Relaxed structures from a DFT study of P at the Σ5 (210)[001] symmetric tilt grain boundary in fcc Cu

They can include metastable forms and reference structures, such as a clean host or a free molecule. Learned potentials proposed many of the starting structures, and made any amorphous part.

A periodic cell (Cu179P), relaxed in r2SCAN with the first 30 atoms held:
180
Lattice="10.727 0 0 3.5757 7.9954 0 0 0 24.6857" pbc="T T T"
Cu 2.682 3.903 0
Cu 6.257 3.903 0
Cu 9.833 3.903 0
Cu 4.47 7.901 0
Cu 8.045 7.901 0
Cu 11.621 7.901 0
Cu 4.47 2.358 1.133
Cu 8.045 2.358 1.133
Cu 11.621 2.358 1.133
Cu 6.257 6.355 1.133
Cu 9.833 6.355 1.133
Cu 13.409 6.355 1.133
Cu 2.682 0.771 1.672
Cu 6.257 0.771 1.672
Cu 9.833 0.771 1.672
Cu 4.47 4.769 1.672
Cu 8.045 4.769 1.672
Cu 11.621 4.769 1.672
Cu 2.682 0.771 23.013
Cu 6.257 0.771 23.013
Cu 9.833 0.771 23.013
Cu 4.47 4.769 23.013
Cu 8.045 4.769 23.013
Cu 11.621 4.769 23.013
Cu 4.47 2.358 23.553
Cu 8.045 2.358 23.553
Cu 11.621 2.358 23.553
Cu 6.257 6.355 23.553
Cu 9.833 6.355 23.553
Cu 13.409 6.355 23.553
Cu 2.682 3.199 2.562
Cu 6.258 3.2 2.56
Cu 9.833 3.2 2.562
Cu 4.47 7.196 2.561
Cu 8.048 7.196 2.562
Cu 11.618 7.197 2.562
Cu 0.893 1.556 3.398
Cu 4.47 1.557 3.401
Cu 8.045 1.559 3.401
Cu 2.68 5.554 3.403
Cu 6.259 5.554 3.402
Cu 9.834 5.555 3.405
Cu 13.406 7.964 4.15
Cu 4.469 3.97 4.154
Cu 8.045 3.971 4.156
Cu 11.621 3.967 4.162
Cu 6.26 7.962 4.152
Cu 9.832 7.969 4.158
Cu 2.681 2.366 4.968
Cu 6.256 2.372 4.965
Cu 9.834 2.367 4.968
Cu 4.468 6.357 4.965
Cu 8.046 6.364 4.97
Cu 11.62 6.365 4.968
Cu 0.896 0.742 5.755
Cu 4.46 0.762 5.779
Cu 8.05 0.764 5.777
Cu 2.68 4.757 5.789
Cu 6.256 4.76 5.781
Cu 9.835 4.755 5.788
Cu 4.465 3.164 6.562
Cu 8.048 3.16 6.561
Cu 11.623 3.157 6.554
Cu 6.256 7.154 6.561
Cu 9.832 7.16 6.552
Cu 13.41 7.163 6.556
Cu 2.684 1.551 7.38
Cu 6.255 1.558 7.355
Cu 9.831 1.553 7.376
Cu 8.058 5.546 7.372
Cu 4.457 5.558 7.378
Cu 11.621 5.565 7.37
Cu 2.68 3.933 8.214
Cu 9.836 3.926 8.211
Cu 6.257 3.974 8.174
Cu 8.051 7.949 8.174
Cu 4.466 7.955 8.196
Cu 11.616 7.956 8.171
Cu 4.513 2.381 8.945
Cu 8.001 2.378 8.944
P 11.62 2.363 8.884
Cu 6.256 6.386 8.935
Cu 9.844 6.351 8.93
Cu 13.398 6.366 8.937
Cu 2.718 0.746 9.782
Cu 6.256 0.713 9.756
Cu 9.795 0.733 9.779
Cu 8.04 4.748 9.774
Cu 11.62 4.657 9.808
Cu 4.476 4.756 9.78
Cu 6.261 3.196 10.67
Cu 11.616 7.147 10.655
Cu 4.469 7.189 10.704
Cu 8.049 7.173 10.664
Cu 2.768 3.186 10.778
Cu 9.744 3.181 10.772
Cu 0.89 1.66 11.104
Cu 4.524 1.57 11.213
Cu 7.994 1.553 11.21
Cu 2.679 5.594 11.204
Cu 6.263 5.61 11.209
Cu 9.829 5.589 11.206
Cu 2.686 0.104 12.325
Cu 9.828 0.092 12.321
Cu 6.257 0.038 12.352
Cu 4.506 4.092 12.363
Cu 8.011 4.089 12.365
Cu 11.618 4.096 12.367
Cu 0.892 1.648 13.397
Cu 4.474 1.644 13.475
Cu 8.039 1.643 13.472
Cu 2.689 5.645 13.469
Cu 6.255 5.645 13.478
Cu 9.824 5.64 13.475
Cu 2.683 3.229 14.004
Cu 6.257 3.228 14.039
Cu 9.83 3.227 14.006
Cu 4.47 7.234 14.001
Cu 8.035 7.229 14.019
Cu 11.627 7.224 14.013
Cu 2.669 0.795 14.887
Cu 6.257 0.788 14.904
Cu 9.842 0.794 14.885
Cu 4.467 4.792 14.91
Cu 8.044 4.791 14.912
Cu 11.622 4.793 14.902
Cu 4.465 2.426 15.745
Cu 8.049 2.425 15.744
Cu 11.62 2.421 15.711
Cu 6.253 6.428 15.747
Cu 9.833 6.427 15.745
Cu 13.409 6.427 15.741
Cu 0.892 0.007 16.494
Cu 4.466 0.008 16.496
Cu 8.049 0.008 16.495
Cu 2.677 4.003 16.493
Cu 6.256 4.005 16.505
Cu 9.837 4.003 16.493
Cu 2.677 1.601 17.302
Cu 6.256 1.602 17.307
Cu 9.838 1.602 17.303
Cu 4.466 5.6 17.312
Cu 8.046 5.602 17.31
Cu 11.621 5.603 17.308
Cu 4.465 3.202 18.124
Cu 8.047 3.203 18.123
Cu 11.621 3.201 18.113
Cu 6.256 7.201 18.125
Cu 9.833 7.203 18.125
Cu 13.408 7.201 18.124
Cu 0.894 0.797 18.899
Cu 4.468 0.799 18.898
Cu 8.046 0.799 18.898
Cu 2.68 4.794 18.898
Cu 6.257 4.796 18.901
Cu 9.835 4.796 18.896
Cu 2.68 2.399 19.713
Cu 6.257 2.399 19.713
Cu 9.835 2.4 19.712
Cu 4.468 6.397 19.717
Cu 8.045 6.398 19.716
Cu 11.621 6.398 19.716
Cu 4.469 3.995 20.526
Cu 8.046 3.995 20.526
Cu 11.621 3.994 20.522
Cu 6.257 7.992 20.528
Cu 9.834 7.993 20.528
Cu 13.408 7.993 20.527
Cu 0.894 1.574 21.281
Cu 4.47 1.574 21.28
Cu 8.046 1.575 21.28
Cu 2.682 5.571 21.28
Cu 6.257 5.572 21.281
Cu 9.835 5.571 21.28
Cu 2.682 3.209 22.121
Cu 6.258 3.209 22.121
Cu 9.833 3.21 22.122
Cu 4.469 7.208 22.123
Cu 8.045 7.207 22.124
Cu 11.621 7.208 22.124

A periodic cell (Cu179P), relaxed in r2SCAN with the first 30 atoms held:
180
Lattice="10.727 0 0 3.5757 7.9954 0 0 0 24.6857" pbc="T T T"
Cu 2.682 3.903 0
Cu 6.257 3.903 0
Cu 9.833 3.903 0
Cu 4.47 7.901 0
Cu 8.045 7.901 0
Cu 11.621 7.901 0
Cu 4.47 2.358 1.133
Cu 8.045 2.358 1.133
Cu 11.621 2.358 1.133
Cu 6.257 6.355 1.133
Cu 9.833 6.355 1.133
Cu 13.409 6.355 1.133
Cu 2.682 0.771 1.672
Cu 6.257 0.771 1.672
Cu 9.833 0.771 1.672
Cu 4.47 4.769 1.672
Cu 8.045 4.769 1.672
Cu 11.621 4.769 1.672
Cu 2.682 0.771 23.013
Cu 6.257 0.771 23.013
Cu 9.833 0.771 23.013
Cu 4.47 4.769 23.013
Cu 8.045 4.769 23.013
Cu 11.621 4.769 23.013
Cu 4.47 2.358 23.553
Cu 8.045 2.358 23.553
Cu 11.621 2.358 23.553
Cu 6.257 6.355 23.553
Cu 9.833 6.355 23.553
Cu 13.409 6.355 23.553
Cu 2.682 3.205 2.56
Cu 6.258 3.204 2.561
Cu 9.832 3.205 2.56
Cu 4.469 7.201 2.563
Cu 8.046 7.202 2.562
Cu 11.621 7.202 2.561
Cu 0.891 1.565 3.403
Cu 4.47 1.565 3.402
Cu 8.045 1.565 3.402
Cu 2.682 5.564 3.402
Cu 6.257 5.563 3.402
Cu 9.831 5.563 3.403
Cu 4.469 3.982 4.154
Cu 8.046 3.981 4.156
Cu 11.619 3.98 4.153
Cu 6.256 7.979 4.156
Cu 9.833 7.978 4.155
Cu 13.406 7.977 4.155
Cu 2.681 2.383 4.964
Cu 6.258 2.382 4.965
Cu 9.83 2.381 4.966
Cu 4.469 6.38 4.967
Cu 8.044 6.379 4.967
Cu 11.62 6.38 4.968
Cu 0.89 0.775 5.78
Cu 4.471 0.775 5.778
Cu 8.043 0.775 5.781
Cu 2.676 4.775 5.777
Cu 6.259 4.773 5.78
Cu 9.833 4.772 5.781
Cu 4.471 3.178 6.553
Cu 8.045 3.174 6.558
Cu 11.616 3.177 6.554
Cu 6.257 7.173 6.557
Cu 9.832 7.172 6.557
Cu 13.406 7.173 6.557
Cu 2.679 1.574 7.357
Cu 6.256 1.57 7.37
Cu 9.831 1.569 7.371
Cu 4.468 5.565 7.364
Cu 8.046 5.562 7.37
Cu 11.615 5.572 7.376
Cu 2.677 3.974 8.169
Cu 6.258 3.963 8.184
Cu 9.83 3.969 8.186
Cu 4.465 7.962 8.18
Cu 8.047 7.965 8.18
Cu 11.617 7.97 8.184
Cu 4.466 2.39 8.934
Cu 8.045 2.385 8.938
Cu 11.617 2.39 8.935
Cu 6.262 6.372 8.926
Cu 9.819 6.389 8.942
Cu 13.411 6.392 8.937
Cu 2.679 0.753 9.718
Cu 6.244 0.757 9.786
Cu 9.841 0.754 9.785
Cu 8.045 4.729 9.789
Cu 4.466 4.756 9.768
Cu 11.615 4.757 9.77
Cu 2.676 3.219 10.627
Cu 6.23 3.171 10.688
Cu 9.858 3.175 10.685
Cu 4.474 7.181 10.677
Cu 8.038 7.177 10.684
Cu 11.613 7.19 10.651
Cu 0.933 1.587 11.209
Cu 4.422 1.589 11.209
Cu 8.045 1.608 11.205
Cu 2.674 5.613 11.208
Cu 6.252 5.571 11.206
Cu 9.835 5.595 11.207
P 2.686 0.007 12.343
Cu 6.297 0.064 12.342
Cu 9.79 0.061 12.339
Cu 4.44 4.047 12.343
Cu 8.052 4.047 12.341
Cu 11.64 4.05 12.341
Cu 0.928 1.606 13.479
Cu 4.433 1.61 13.479
Cu 8.047 1.619 13.476
Cu 2.676 5.621 13.476
Cu 6.259 5.597 13.476
Cu 9.836 5.608 13.473
Cu 6.236 3.191 13.996
Cu 9.855 3.189 14.001
Cu 4.473 7.197 14.002
Cu 8.045 7.197 14.004
Cu 11.616 7.201 14.031
Cu 2.677 3.229 14.058
Cu 6.25 0.77 14.898
Cu 9.838 0.765 14.899
Cu 8.048 4.743 14.896
Cu 4.471 4.77 14.912
Cu 11.615 4.768 14.913
Cu 2.681 0.768 14.962
Cu 8.045 2.398 15.745
Cu 9.821 6.402 15.74
Cu 13.412 6.402 15.747
Cu 4.471 2.405 15.751
Cu 11.616 2.402 15.752
Cu 6.263 6.387 15.758
Cu 2.68 3.984 16.513
Cu 6.26 3.976 16.499
Cu 9.829 3.979 16.499
Cu 4.464 7.974 16.503
Cu 8.05 7.978 16.503
Cu 11.618 7.979 16.499
Cu 2.681 1.586 17.325
Cu 6.259 1.58 17.315
Cu 9.829 1.579 17.314
Cu 4.469 5.575 17.318
Cu 8.049 5.574 17.313
Cu 11.616 5.58 17.309
Cu 4.472 3.186 18.131
Cu 8.045 3.183 18.126
Cu 11.615 3.185 18.131
Cu 6.259 7.184 18.128
Cu 9.833 7.181 18.127
Cu 13.405 7.181 18.128
Cu 0.891 0.782 18.905
Cu 4.472 0.784 18.904
Cu 8.044 0.781 18.905
Cu 2.677 4.78 18.908
Cu 6.26 4.781 18.901
Cu 9.835 4.779 18.904
Cu 2.681 2.387 19.719
Cu 6.259 2.388 19.72
Cu 9.83 2.386 19.719
Cu 4.47 6.385 19.717
Cu 8.045 6.386 19.718
Cu 11.619 6.383 19.718
Cu 4.469 3.985 20.53
Cu 8.046 3.987 20.529
Cu 11.619 3.984 20.534
Cu 6.257 7.985 20.529
Cu 9.833 7.983 20.53
Cu 13.407 7.981 20.531
Cu 0.894 1.568 21.282
Cu 4.471 1.567 21.283
Cu 8.044 1.567 21.284
Cu 2.682 5.564 21.284
Cu 6.259 5.566 21.281
Cu 9.832 5.565 21.283
Cu 2.683 3.203 22.125
Cu 6.258 3.207 22.124
Cu 9.832 3.205 22.125
Cu 4.47 7.204 22.123
Cu 8.045 7.204 22.124
Cu 11.62 7.202 22.124

A slab (Cu180P), relaxed in r2SCAN with the first 30 atoms held:
181
Lattice="10.727 0 0 3.5757 7.9954 0 0 0 36.25" pbc="T T F"
Cu 2.678 0.809 16.051
Cu 6.254 0.809 16.051
Cu 9.829 0.809 16.051
Cu 4.466 4.806 16.051
Cu 8.042 4.806 16.051
Cu 11.617 4.806 16.051
Cu 4.466 2.399 16.594
Cu 8.042 2.399 16.594
Cu 11.617 2.399 16.594
Cu 6.254 6.396 16.594
Cu 9.829 6.396 16.594
Cu 13.405 6.396 16.594
Cu 2.678 3.949 17.728
Cu 6.254 3.949 17.728
Cu 9.829 3.949 17.728
Cu 4.466 7.947 17.728
Cu 8.042 7.947 17.728
Cu 11.617 7.947 17.728
Cu 4.466 2.401 18.861
Cu 8.042 2.401 18.861
Cu 11.617 2.401 18.861
Cu 6.254 6.399 18.861
Cu 9.829 6.399 18.861
Cu 13.405 6.399 18.861
Cu 2.678 0.811 19.405
Cu 6.254 0.811 19.405
Cu 9.829 0.811 19.405
Cu 4.466 4.809 19.405
Cu 8.042 4.809 19.405
Cu 11.617 4.809 19.405
P 13.409 7.975 5.869
Cu 0.797 1.571 6.444
Cu 8.134 1.561 6.443
Cu 2.675 5.668 6.412
Cu 4.455 1.651 6.489
Cu 6.29 5.579 6.482
Cu 9.786 5.617 6.487
Cu 2.622 3.211 7.129
Cu 6.309 3.169 7.142
Cu 4.506 7.178 7.119
Cu 11.582 7.184 7.126
Cu 9.821 3.239 7.191
Cu 8.026 7.22 7.17
Cu 2.666 0.816 7.911
Cu 6.252 0.798 7.906
Cu 4.459 4.754 7.87
Cu 8.037 4.785 7.936
Cu 11.617 4.787 7.901
Cu 9.83 0.812 8.07
Cu 6.242 6.42 8.75
Cu 4.465 2.425 8.756
Cu 8.028 2.419 8.773
Cu 11.624 2.427 8.767
Cu 9.829 6.423 8.76
Cu 13.409 6.393 8.774
Cu 2.682 4.02 9.542
Cu 0.912 0.01 9.567
Cu 4.461 0.02 9.559
Cu 8.018 0.008 9.569
Cu 6.245 4.016 9.556
Cu 9.828 4.007 9.571
Cu 4.471 5.607 10.337
Cu 8.037 5.604 10.346
Cu 11.613 5.602 10.341
Cu 2.685 1.616 10.354
Cu 6.242 1.608 10.357
Cu 9.83 1.617 10.387
Cu 4.463 3.21 11.151
Cu 8.031 3.209 11.167
Cu 11.628 3.213 11.161
Cu 6.259 7.206 11.159
Cu 9.82 7.203 11.164
Cu 13.406 7.208 11.15
Cu 2.682 4.812 11.943
Cu 6.248 4.813 11.948
Cu 9.829 4.807 11.949
Cu 0.898 0.815 11.954
Cu 4.463 0.811 11.958
Cu 8.034 0.812 11.956
Cu 2.682 2.419 12.765
Cu 6.247 2.42 12.759
Cu 9.831 2.424 12.768
Cu 4.465 6.416 12.752
Cu 8.039 6.411 12.756
Cu 11.619 6.414 12.751
Cu 2.678 0.014 13.569
Cu 6.253 0.017 13.568
Cu 9.829 0.019 13.56
Cu 4.464 4.016 13.566
Cu 8.039 4.019 13.564
Cu 11.621 4.018 13.565
Cu 0.892 1.603 14.327
Cu 4.465 1.6 14.331
Cu 8.04 1.604 14.325
Cu 2.679 5.603 14.322
Cu 6.251 5.598 14.328
Cu 9.831 5.598 14.324
Cu 2.679 3.245 15.167
Cu 6.254 3.241 15.164
Cu 9.829 3.243 15.164
Cu 4.465 7.239 15.163
Cu 8.042 7.235 15.162
Cu 11.618 7.238 15.163
Cu 2.678 3.24 20.295
Cu 6.253 3.241 20.293
Cu 9.83 3.241 20.296
Cu 4.466 7.238 20.294
Cu 8.041 7.238 20.294
Cu 11.617 7.238 20.295
Cu 0.89 1.602 21.132
Cu 4.465 1.602 21.133
Cu 8.041 1.602 21.132
Cu 2.677 5.6 21.132
Cu 6.253 5.599 21.133
Cu 9.829 5.599 21.132
Cu 2.676 0.018 21.886
Cu 6.252 0.018 21.885
Cu 9.828 0.018 21.884
Cu 4.464 4.015 21.885
Cu 8.04 4.015 21.885
Cu 11.616 4.015 21.886
Cu 2.675 2.416 22.704
Cu 6.251 2.417 22.702
Cu 9.827 2.416 22.704
Cu 4.464 6.414 22.703
Cu 8.039 6.414 22.702
Cu 11.615 6.415 22.703
Cu 0.887 0.809 23.506
Cu 4.463 0.809 23.507
Cu 8.039 0.809 23.506
Cu 2.676 4.807 23.506
Cu 6.251 4.807 23.507
Cu 9.826 4.807 23.507
Cu 4.463 3.209 24.292
Cu 8.039 3.21 24.291
Cu 11.615 3.21 24.292
Cu 6.251 7.207 24.292
Cu 9.826 7.207 24.292
Cu 13.402 7.207 24.29
Cu 2.675 1.606 25.103
Cu 6.251 1.606 25.102
Cu 9.826 1.606 25.103
Cu 4.463 5.604 25.103
Cu 8.038 5.604 25.102
Cu 11.614 5.604 25.102
Cu 0.886 0.003 25.904
Cu 4.462 0.003 25.905
Cu 8.038 0.003 25.903
Cu 2.675 4.001 25.904
Cu 6.25 4.001 25.904
Cu 9.825 4 25.904
Cu 4.461 2.416 26.694
Cu 8.036 2.416 26.693
Cu 11.612 2.416 26.694
Cu 6.249 6.413 26.694
Cu 9.824 6.413 26.694
Cu 13.4 6.414 26.693
Cu 2.673 0.82 27.489
Cu 6.248 0.82 27.489
Cu 9.824 0.82 27.489
Cu 4.461 4.818 27.489
Cu 8.036 4.818 27.489
Cu 11.612 4.818 27.488
Cu 2.673 3.185 28.343
Cu 6.248 3.185 28.344
Cu 9.823 3.185 28.343
Cu 4.46 7.183 28.343
Cu 8.036 7.183 28.344
Cu 11.611 7.183 28.343
Cu 0.884 1.604 29.088
Cu 4.46 1.604 29.089
Cu 8.036 1.604 29.089
Cu 2.672 5.601 29.087
Cu 6.248 5.602 29.089
Cu 9.824 5.601 29.089
Cu 2.672 0.023 29.766
Cu 6.248 0.023 29.767
Cu 9.823 0.022 29.766
Cu 4.46 4.02 29.767
Cu 8.036 4.021 29.767
Cu 11.612 4.02 29.766

A slab (Cu179P), relaxed in r2SCAN with the first 30 atoms held:
180
Lattice="10.727 0 0 3.5757 7.9954 0 0 0 36.25" pbc="T T F"
Cu 2.678 0.809 16.051
Cu 6.254 0.809 16.051
Cu 9.829 0.809 16.051
Cu 4.466 4.806 16.051
Cu 8.042 4.806 16.051
Cu 11.617 4.806 16.051
Cu 4.466 2.399 16.594
Cu 8.042 2.399 16.594
Cu 11.617 2.399 16.594
Cu 6.254 6.396 16.594
Cu 9.829 6.396 16.594
Cu 13.405 6.396 16.594
Cu 2.678 3.949 17.728
Cu 6.254 3.949 17.728
Cu 9.829 3.949 17.728
Cu 4.466 7.947 17.728
Cu 8.042 7.947 17.728
Cu 11.617 7.947 17.728
Cu 4.466 2.401 18.861
Cu 8.042 2.401 18.861
Cu 11.617 2.401 18.861
Cu 6.254 6.399 18.861
Cu 9.829 6.399 18.861
Cu 13.405 6.399 18.861
Cu 2.678 0.811 19.405
Cu 6.254 0.811 19.405
Cu 9.829 0.811 19.405
Cu 4.466 4.809 19.405
Cu 8.042 4.809 19.405
Cu 11.617 4.809 19.405
Cu 4.478 1.62 6.51
Cu 8.026 1.618 6.51
Cu 2.671 5.614 6.501
Cu 6.251 5.62 6.496
Cu 9.83 5.634 6.503
Cu 2.68 3.205 7.197
Cu 6.255 3.207 7.173
Cu 9.815 3.215 7.194
Cu 4.46 7.175 7.212
Cu 8.027 7.212 7.172
Cu 11.628 7.21 7.174
Cu 2.643 0.802 7.91
Cu 6.252 0.781 7.929
Cu 9.858 0.805 7.909
Cu 4.465 4.777 7.919
Cu 8.038 4.797 7.92
Cu 11.612 4.785 7.923
Cu 11.612 2.397 8.703
Cu 4.458 2.417 8.771
Cu 8.046 2.422 8.77
Cu 6.253 6.423 8.771
Cu 9.828 6.425 8.778
Cu 13.398 6.427 8.774
Cu 0.888 0.029 9.549
Cu 4.459 0.018 9.568
Cu 8.043 0.021 9.568
Cu 2.663 4.013 9.56
Cu 6.251 4.015 9.564
Cu 9.839 4.014 9.562
Cu 2.667 1.61 10.347
Cu 9.837 1.61 10.348
Cu 6.252 1.61 10.351
Cu 4.462 5.605 10.353
Cu 8.04 5.605 10.353
Cu 11.618 5.611 10.357
Cu 4.459 3.206 11.155
Cu 8.046 3.207 11.156
Cu 11.617 3.205 11.153
Cu 6.248 7.204 11.158
Cu 9.828 7.208 11.165
Cu 13.409 7.208 11.162
Cu 0.889 0.811 11.95
Cu 4.461 0.813 11.952
Cu 8.044 0.814 11.952
Cu 2.676 4.81 11.953
Cu 6.252 4.807 11.953
Cu 9.83 4.812 11.95
Cu 2.674 2.417 12.758
Cu 6.252 2.417 12.756
Cu 9.831 2.418 12.758
Cu 4.464 6.413 12.761
Cu 8.039 6.416 12.759
Cu 11.618 6.418 12.761
Cu 2.675 0.016 13.566
Cu 6.252 0.019 13.566
Cu 9.83 0.019 13.567
Cu 4.464 4.013 13.563
Cu 8.042 4.014 13.563
Cu 11.615 4.016 13.564
Cu 0.89 1.603 14.326
Cu 4.463 1.602 14.327
Cu 8.041 1.602 14.326
Cu 2.677 5.599 14.328
Cu 6.253 5.598 14.327
Cu 9.828 5.599 14.327
Cu 2.678 3.242 15.165
Cu 6.254 3.24 15.162
Cu 9.829 3.241 15.164
Cu 4.466 7.239 15.166
Cu 8.041 7.239 15.162
Cu 11.617 7.24 15.164
Cu 2.679 3.241 20.293
Cu 6.253 3.242 20.295
Cu 9.829 3.241 20.293
Cu 4.465 7.238 20.297
Cu 8.041 7.238 20.292
Cu 11.618 7.239 20.292
Cu 0.889 1.604 21.131
Cu 4.466 1.603 21.13
Cu 8.041 1.602 21.132
Cu 2.678 5.598 21.133
Cu 6.251 5.599 21.133
Cu 9.83 5.597 21.133
Cu 2.678 0.018 21.886
Cu 6.252 0.016 21.882
Cu 9.827 0.019 21.888
Cu 4.464 4.016 21.892
Cu 8.039 4.014 21.885
Cu 11.618 4.013 21.889
Cu 2.68 2.418 22.704
Cu 6.25 2.417 22.703
Cu 9.825 2.419 22.705
Cu 4.464 6.415 22.708
Cu 8.04 6.411 22.699
Cu 11.615 6.414 22.7
Cu 0.89 0.813 23.499
Cu 4.468 0.809 23.502
Cu 8.033 0.811 23.506
Cu 2.678 4.805 23.514
Cu 6.252 4.808 23.513
Cu 9.826 4.802 23.509
Cu 4.467 3.21 24.304
Cu 8.034 3.211 24.299
Cu 11.615 3.206 24.297
Cu 6.259 7.209 24.291
Cu 9.825 7.205 24.289
Cu 13.397 7.206 24.289
Cu 2.685 1.61 25.103
Cu 6.248 1.608 25.112
Cu 9.818 1.606 25.096
Cu 4.464 5.606 25.112
Cu 8.044 5.604 25.104
Cu 11.606 5.601 25.099
Cu 0.888 0.009 25.874
Cu 4.469 0.01 25.903
Cu 8.029 0.003 25.9
Cu 2.671 3.997 25.917
Cu 6.255 4.001 25.92
Cu 9.822 3.998 25.911
Cu 4.467 2.416 26.716
Cu 8.031 2.413 26.702
Cu 11.613 2.405 26.686
Cu 6.271 6.403 26.69
Cu 9.822 6.413 26.698
Cu 13.381 6.403 26.687
Cu 2.682 0.821 27.493
Cu 6.249 0.82 27.503
Cu 9.815 0.814 27.488
Cu 4.466 4.788 27.486
Cu 8.027 4.815 27.509
Cu 11.614 4.818 27.499
Cu 4.464 7.2 28.197
Cu 9.823 3.182 28.324
Cu 8.024 7.206 28.35
Cu 6.244 3.148 28.391
Cu 2.674 3.182 28.359
Cu 11.615 7.19 28.354
Cu 0.88 1.635 29.068
Cu 4.404 1.605 29.129
Cu 8.096 1.565 29.115
Cu 2.64 5.58 29.128
Cu 6.289 5.572 29.137
Cu 9.812 5.617 29.085
Cu 6.24 0.047 29.77
Cu 8.075 3.978 29.779
Cu 11.572 4.014 29.776
Cu 4.458 4.06 29.849
Cu 6.155 7.961 29.821
Cu 13.497 7.953 29.821
P 4.465 6.358 30.395

A slab (Cu179P), relaxed in r2SCAN with the first 30 atoms held:
180
Lattice="10.727 0 0 3.5757 7.9954 0 0 0 36.25" pbc="T T F"
Cu 2.678 0.809 16.051
Cu 6.254 0.809 16.051
Cu 9.829 0.809 16.051
Cu 4.466 4.806 16.051
Cu 8.042 4.806 16.051
Cu 11.617 4.806 16.051
Cu 4.466 2.399 16.594
Cu 8.042 2.399 16.594
Cu 11.617 2.399 16.594
Cu 6.254 6.396 16.594
Cu 9.829 6.396 16.594
Cu 13.405 6.396 16.594
Cu 2.678 3.949 17.728
Cu 6.254 3.949 17.728
Cu 9.829 3.949 17.728
Cu 4.466 7.947 17.728
Cu 8.042 7.947 17.728
Cu 11.617 7.947 17.728
Cu 4.466 2.401 18.861
Cu 8.042 2.401 18.861
Cu 11.617 2.401 18.861
Cu 6.254 6.399 18.861
Cu 9.829 6.399 18.861
Cu 13.405 6.399 18.861
Cu 2.678 0.811 19.405
Cu 6.254 0.811 19.405
Cu 9.829 0.811 19.405
Cu 4.466 4.809 19.405
Cu 8.042 4.809 19.405
Cu 11.617 4.809 19.405
Cu 4.515 1.634 6.497
Cu 7.983 1.645 6.499
Cu 2.643 5.629 6.488
Cu 6.262 5.613 6.489
Cu 9.85 5.616 6.488
P 0.893 1.582 6.631
Cu 2.599 3.177 7.12
Cu 9.911 3.17 7.118
Cu 4.467 7.243 7.09
Cu 6.244 3.222 7.181
Cu 8.055 7.19 7.172
Cu 11.598 7.213 7.176
Cu 2.693 0.786 7.904
Cu 6.247 0.789 7.94
Cu 9.814 0.787 7.903
Cu 4.432 4.791 7.875
Cu 8.074 4.751 7.883
Cu 11.614 4.819 7.955
Cu 6.248 6.403 8.75
Cu 4.449 2.441 8.764
Cu 8.05 2.425 8.771
Cu 11.618 2.42 8.83
Cu 9.821 6.41 8.777
Cu 13.413 6.42 8.76
Cu 0.893 0.006 9.555
Cu 4.456 0.02 9.551
Cu 8.044 0.017 9.558
Cu 2.679 4.017 9.559
Cu 6.252 4.017 9.557
Cu 9.826 4.013 9.562
Cu 4.468 5.604 10.342
Cu 8.033 5.602 10.345
Cu 2.688 1.605 10.366
Cu 6.25 1.611 10.353
Cu 9.82 1.604 10.367
Cu 11.619 5.603 10.362
Cu 6.254 7.203 11.147
Cu 4.467 3.209 11.161
Cu 8.037 3.206 11.162
Cu 11.618 3.21 11.177
Cu 9.825 7.204 11.152
Cu 13.406 7.202 11.152
Cu 0.89 0.811 11.943
Cu 4.468 0.81 11.955
Cu 8.037 0.808 11.956
Cu 2.684 4.811 11.955
Cu 6.251 4.808 11.95
Cu 9.822 4.809 11.954
Cu 8.038 6.417 12.747
Cu 2.682 2.419 12.765
Cu 6.252 2.416 12.761
Cu 9.825 2.418 12.767
Cu 4.468 6.414 12.755
Cu 11.616 6.414 12.752
Cu 2.676 0.016 13.563
Cu 6.253 0.014 13.565
Cu 9.833 0.016 13.562
Cu 4.468 4.014 13.569
Cu 8.039 4.017 13.567
Cu 11.618 4.018 13.572
Cu 0.89 1.603 14.321
Cu 4.466 1.599 14.329
Cu 8.041 1.6 14.329
Cu 2.68 5.601 14.325
Cu 6.254 5.6 14.326
Cu 9.827 5.602 14.323
Cu 2.679 3.242 15.167
Cu 6.255 3.242 15.166
Cu 9.828 3.243 15.167
Cu 4.466 7.24 15.164
Cu 8.041 7.237 15.163
Cu 11.618 7.236 15.16
Cu 2.678 3.24 20.295
Cu 6.254 3.241 20.294
Cu 9.829 3.241 20.296
Cu 4.465 7.238 20.294
Cu 8.042 7.239 20.293
Cu 11.616 7.239 20.295
Cu 0.89 1.603 21.133
Cu 4.466 1.603 21.133
Cu 8.042 1.603 21.133
Cu 2.677 5.6 21.131
Cu 6.253 5.6 21.132
Cu 9.829 5.601 21.133
Cu 2.677 0.019 21.884
Cu 6.253 0.02 21.887
Cu 9.828 0.019 21.884
Cu 4.464 4.017 21.885
Cu 8.041 4.017 21.885
Cu 11.616 4.016 21.883
Cu 2.676 2.418 22.704
Cu 6.252 2.419 22.703
Cu 9.828 2.418 22.704
Cu 4.464 6.416 22.703
Cu 8.04 6.416 22.703
Cu 11.615 6.416 22.704
Cu 0.888 0.811 23.508
Cu 4.463 0.811 23.507
Cu 8.04 0.811 23.507
Cu 2.675 4.809 23.506
Cu 6.252 4.809 23.506
Cu 9.828 4.809 23.508
Cu 4.464 3.212 24.291
Cu 8.04 3.212 24.291
Cu 11.615 3.212 24.291
Cu 6.252 7.21 24.291
Cu 9.827 7.209 24.293
Cu 13.403 7.21 24.292
Cu 2.675 1.609 25.104
Cu 6.251 1.608 25.103
Cu 9.828 1.609 25.103
Cu 4.464 5.606 25.103
Cu 8.039 5.606 25.103
Cu 11.615 5.606 25.104
Cu 0.888 0.006 25.905
Cu 4.462 0.006 25.905
Cu 8.039 0.006 25.904
Cu 2.675 4.004 25.904
Cu 6.251 4.003 25.904
Cu 9.826 4.004 25.906
Cu 4.462 2.419 26.694
Cu 8.038 2.419 26.693
Cu 11.613 2.418 26.694
Cu 6.25 6.416 26.693
Cu 9.825 6.416 26.695
Cu 13.401 6.416 26.694
Cu 2.674 0.823 27.49
Cu 6.25 0.823 27.489
Cu 9.825 0.823 27.489
Cu 4.462 4.821 27.489
Cu 8.037 4.821 27.49
Cu 11.613 4.821 27.49
Cu 2.673 3.189 28.344
Cu 6.249 3.188 28.343
Cu 9.825 3.188 28.345
Cu 4.462 7.186 28.344
Cu 8.036 7.186 28.344
Cu 11.613 7.186 28.344
Cu 0.886 1.607 29.089
Cu 4.461 1.607 29.089
Cu 8.037 1.607 29.089
Cu 2.674 5.605 29.089
Cu 6.249 5.605 29.089
Cu 9.824 5.604 29.09
Cu 2.673 0.026 29.768
Cu 6.249 0.026 29.766
Cu 9.825 0.026 29.767
Cu 4.462 4.024 29.767
Cu 8.037 4.023 29.768
Cu 11.612 4.023 29.768
